Relaxed structures from a DFT study of NH adsorbed on Si-terminated Mo3Si(110)

They can include metastable forms and reference structures, such as a clean host or a free molecule. Learned potentials proposed many of the starting structures, and made any amorphous part.

A slab (HMo48NSi24), relaxed in rev-vdW-DF2 with the first 32 atoms held:
74
Lattice="11.9807 0 0 -3.9936 11.2955 0 0 0 22.5" pbc="T T F"
Si 5.99 0 6
Si 9.984 1.412 6
Si 1.997 2.824 6
Si 5.99 4.236 6
Si -1.997 5.648 6
Si 1.997 7.06 6
Si 5.99 8.472 6
Si -1.997 9.884 6
Mo 0.499 0.706 6.865
Mo 3.494 0.706 6.865
Mo -0.499 3.53 6.865
Mo 8.486 3.53 6.865
Mo 4.493 6.354 6.865
Mo 7.488 6.354 6.865
Mo 0.499 9.178 6.865
Mo 3.494 9.178 6.865
Mo 7.987 0.706 7.729
Mo 5.99 2.118 7.729
Mo 3.994 3.53 7.729
Mo 1.997 4.942 7.729
Mo 0 6.354 7.729
Mo -1.997 7.766 7.729
Mo 7.987 9.178 7.729
Mo 5.99 10.589 7.729
Mo 1.498 2.118 8.594
Mo 10.483 2.118 8.594
Mo 6.489 4.942 8.594
Mo 9.485 4.942 8.594
Mo 2.496 7.766 8.594
Mo 5.491 7.766 8.594
Mo -1.498 10.589 8.594
Mo 1.498 10.589 8.594
Si 0.002 0.005 9.446
Si 3.984 1.394 9.444
Si 7.997 2.838 9.438
Si -0.003 4.23 9.431
Si 3.994 5.661 9.426
Si 7.983 7.049 9.435
Si 0.012 8.491 9.445
Si 3.994 9.873 9.439
Mo 9.433 0.627 10.35
Mo 6.557 0.77 10.316
Mo 5.425 3.441 10.312
Mo 2.552 3.616 10.315
Mo 1.435 6.277 10.323
Mo -1.437 6.443 10.318
Mo -2.558 9.102 10.314
Mo 6.551 9.249 10.322
Mo 5.973 6.334 11.129
Mo 3.986 7.777 11.149
Mo 1.981 0.704 11.173
Mo -0.01 2.131 11.15
Mo 9.995 3.581 11.154
Mo 7.982 4.955 11.159
Mo 1.999 9.195 11.18
Mo -0.004 10.597 11.172
Mo 4.446 2.059 12.106
Mo 7.505 2.216 12.078
Mo 0.448 4.889 12.108
Mo 3.53 5.012 12.101
Mo 8.426 7.712 12.105
Mo -0.457 7.851 12.108
Mo 7.498 10.691 12.131
Mo 4.521 10.512 12.17
Si 6.061 0.075 12.701
Si 9.898 1.532 12.722
Si 2.03 2.893 12.683
Si 5.925 4.191 12.686
Si -1.956 5.75 12.694
Si 1.948 7.008 12.691
Si 6.029 8.416 12.678
Si -2.076 9.835 12.704
N 10.054 0.018 13.602
H 6.042 11.147 14.609

A slab (HMo48NSi24), relaxed in rev-vdW-DF2 with the first 32 atoms held:
74
Lattice="11.9807 0 0 -3.9936 11.2955 0 0 0 22.5" pbc="T T F"
Si 5.99 0 6
Si 9.984 1.412 6
Si 1.997 2.824 6
Si 5.99 4.236 6
Si -1.997 5.648 6
Si 1.997 7.06 6
Si 5.99 8.472 6
Si -1.997 9.884 6
Mo 0.499 0.706 6.865
Mo 3.494 0.706 6.865
Mo -0.499 3.53 6.865
Mo 8.486 3.53 6.865
Mo 4.493 6.354 6.865
Mo 7.488 6.354 6.865
Mo 0.499 9.178 6.865
Mo 3.494 9.178 6.865
Mo 7.987 0.706 7.729
Mo 5.99 2.118 7.729
Mo 3.994 3.53 7.729
Mo 1.997 4.942 7.729
Mo 0 6.354 7.729
Mo -1.997 7.766 7.729
Mo 7.987 9.178 7.729
Mo 5.99 10.589 7.729
Mo 1.498 2.118 8.594
Mo 10.483 2.118 8.594
Mo 6.489 4.942 8.594
Mo 9.485 4.942 8.594
Mo 2.496 7.766 8.594
Mo 5.491 7.766 8.594
Mo -1.498 10.589 8.594
Mo 1.498 10.589 8.594
Si 0.007 0.008 9.435
Si 3.993 1.4 9.432
Si 7.993 2.831 9.438
Si -0.01 4.227 9.433
Si 7.956 7.048 9.449
Si 0.009 8.485 9.429
Si 3.994 9.874 9.428
Si 4.017 5.667 9.464
Mo 9.429 0.623 10.321
Mo 6.556 0.783 10.312
Mo 2.547 3.603 10.293
Mo 1.447 6.271 10.318
Mo -1.439 6.442 10.317
Mo -2.555 9.085 10.318
Mo 6.552 9.248 10.322
Mo 5.433 3.455 10.356
Mo 8.007 4.948 11.125
Mo 3.986 7.806 11.147
Mo 1.996 0.706 11.156
Mo 0.013 2.12 11.163
Mo 9.996 3.53 11.156
Mo 1.992 9.198 11.155
Mo -0.01 10.579 11.154
Mo 5.981 6.339 11.264
Mo 4.433 2.012 12.081
Mo 7.573 2.15 12.126
Mo 0.471 4.883 12.1
Mo 3.488 5.064 12.108
Mo 8.455 7.706 12.123
Mo -0.452 7.829 12.098
Mo 4.445 10.528 12.101
Mo 7.553 10.674 12.096
Si 6.039 0.059 12.681
Si 9.964 1.35 12.698
Si 2.061 2.901 12.69
Si -1.962 5.702 12.688
Si 1.947 7.039 12.693
Si 6.064 8.585 12.7
Si -2.042 9.817 12.687
Si 6.027 3.983 12.782
N 5.274 5.5 13.188
H 5.336 6.058 14.04
